Relaxed crystal structures

Ag2In2Te3S (C2), relaxed in HSE06:
{"group": "C2", "cell": {"a": 13.838, "b": 6.419, "c": 6.339, "beta": 116.14}, "sites": [["Ag", "4c", 0.1137, 0, 0.8377], ["In", "4c", 0.1205, 0.4647, 0.3839], ["Te", "2a", 0, 0.724, 0], ["Te", "4c", 0.2497, 0.2237, 0.2435], ["S", "2b", 0, 0.2485, 0.5]]}

AgBe2AlTe4 (I-4), relaxed in HSE06:
{"group": "I-4", "cell": {"a": 5.969, "c": 11.744}, "sites": [["Ag", "2a", 0, 0, 0], ["Be", "2b", 0, 0, 0.5], ["Al", "2c", 0, 0.5, 0.25], ["Be", "2d", 0, 0.5, 0.75], ["Te", "8g", 0.284, 0.2594, 0.1277]]}

AgAl3Te5 (P1), relaxed in HSE06:
{"group": "P1", "cell": {"a": 7.527, "b": 7.376, "c": 6.12, "alpha": 65.46, "beta": 66.27, "gamma": 79.02}, "sites": [["Ag", "1a", 0.2, 0.6, 0.6], ["Al", "1a", 0.4088, 0.189, 0.2187], ["Al", "1a", 0.6155, 0.8039, 0.8345], ["Al", "1a", 0.8191, 0.3956, 0.4004], ["Te", "1a", 0.3008, 0.9215, 0.1285], ["Te", "1a", 0.5234, 0.4996, 0.767], ["Te", "1a", 0.7192, 0.0881, 0.358], ["Te", "1a", 0.908, 0.7142, 0.9846], ["Te", "1a", 0.1045, 0.2672, 0.5695]]}

AgGa3Te5 (P1), relaxed in HSE06:
{"group": "P1", "cell": {"a": 7.518, "b": 7.377, "c": 6.103, "alpha": 65.5, "beta": 66.24, "gamma": 79.21}, "sites": [["Ag", "1a", 0.2, 0.6, 0.6], ["Ga", "1a", 0.41, 0.1878, 0.2221], ["Ga", "1a", 0.6176, 0.8034, 0.8348], ["Ga", "1a", 0.8205, 0.3945, 0.4007], ["Te", "1a", 0.2998, 0.9213, 0.1282], ["Te", "1a", 0.5218, 0.4996, 0.7674], ["Te", "1a", 0.7249, 0.0863, 0.3531], ["Te", "1a", 0.9116, 0.7166, 0.985], ["Te", "1a", 0.1038, 0.2639, 0.5778]]}

AgAlSiTe4 (I-4), relaxed in HSE06:
{"group": "I-4", "cell": {"a": 6.174, "c": 11.426}, "sites": [["Ag", "2a", 0, 0, 0], ["Si", "2b", 0, 0, 0.5], ["Al", "2c", 0, 0.5, 0.25], ["Te", "8g", 0.2811, 0.2593, 0.1343]]}

AgAl3Te5 (Cm), relaxed in HSE06:
{"group": "Cm", "cell": {"a": 22.286, "b": 4.24, "c": 6.362, "beta": 106.23}, "sites": [["Ag", "2a", 0.2, 0, 0.2], ["Al", "2a", 0.4129, 0, 0.4075], ["Al", "2a", 0.5968, 0, 0.6267], ["Al", "2a", 0.8033, 0, 0.7939], ["Te", "2a", 0.0069, 0.5, 0.2635], ["Te", "2a", 0.2004, 0.5, 0.4889], ["Te", "2a", 0.4049, 0.5, 0.6584], ["Te", "2a", 0.5921, 0.5, 0.8648], ["Te", "2a", 0.8098, 0.5, 0.0592]]}

AgBe3AlTe5 (P1), relaxed in HSE06:
{"group": "P1", "cell": {"a": 7.21, "b": 7.167, "c": 5.909, "alpha": 65.59, "beta": 65.89, "gamma": 80.1}, "sites": [["Ag", "1a", 0, 0, 0], ["Al", "1a", 0.2066, 0.588, 0.5909], ["Be", "1a", 0.4167, 0.198, 0.1949], ["Be", "1a", 0.6012, 0.797, 0.796], ["Be", "1a", 0.7962, 0.3942, 0.3897], ["Te", "1a", 0.3352, 0.9044, 0.1398], ["Te", "1a", 0.5192, 0.4918, 0.7505], ["Te", "1a", 0.6781, 0.1012, 0.3828], ["Te", "1a", 0.8836, 0.6759, 0.949], ["Te", "1a", 0.106, 0.304, 0.4924]]}

AgBeAlTe3 (Cc), relaxed in HSE06:
{"group": "Cc", "cell": {"a": 12.776, "b": 7.421, "c": 7.007, "beta": 90.03}, "sites": [["Ag", "4a", 0, 0.1725, 0], ["Al", "4a", 0.328, 0.1687, -0.0108], ["Be", "4a", 0.6632, 0.1555, -0.0047], ["Te", "4a", 0.0056, 0.1921, 0.3948], ["Te", "4a", 0.3127, 0.1685, 0.3693], ["Te", "4a", 0.6724, 0.1427, 0.3481]]}

AgBeAlTe3 (P21), relaxed in HSE06:
{"group": "P2_1", "cell": {"a": 7.421, "b": 7.006, "c": 7.388, "beta": 120.15}, "sites": [["Ag", "2a", 0.3298, 0, 0.0056], ["Al", "2a", 0.0071, 0.9891, 0.3279], ["Be", "2a", 0.6621, 0.9949, 0.6578], ["Te", "2a", 0.319, 0.3948, 0.0203], ["Te", "2a", 0.0333, 0.3693, 0.3535], ["Te", "2a", 0.6484, 0.3478, 0.6331]]}

AgBeAlTe3 (Cc), relaxed in HSE06:
{"group": "Cc", "cell": {"a": 7.367, "b": 12.965, "c": 7.294, "beta": 107.71}, "sites": [["Ag", "4a", 0, 0.0835, 0], ["Be", "4a", -0.0017, 0.4198, 0.0068], ["Al", "4a", 0.0167, 0.744, 0.0033], ["Te", "4a", 0.1574, 0.0934, 0.3955], ["Te", "4a", 0.1067, 0.4282, 0.3625], ["Te", "4a", 0.1362, 0.732, 0.3871]]}
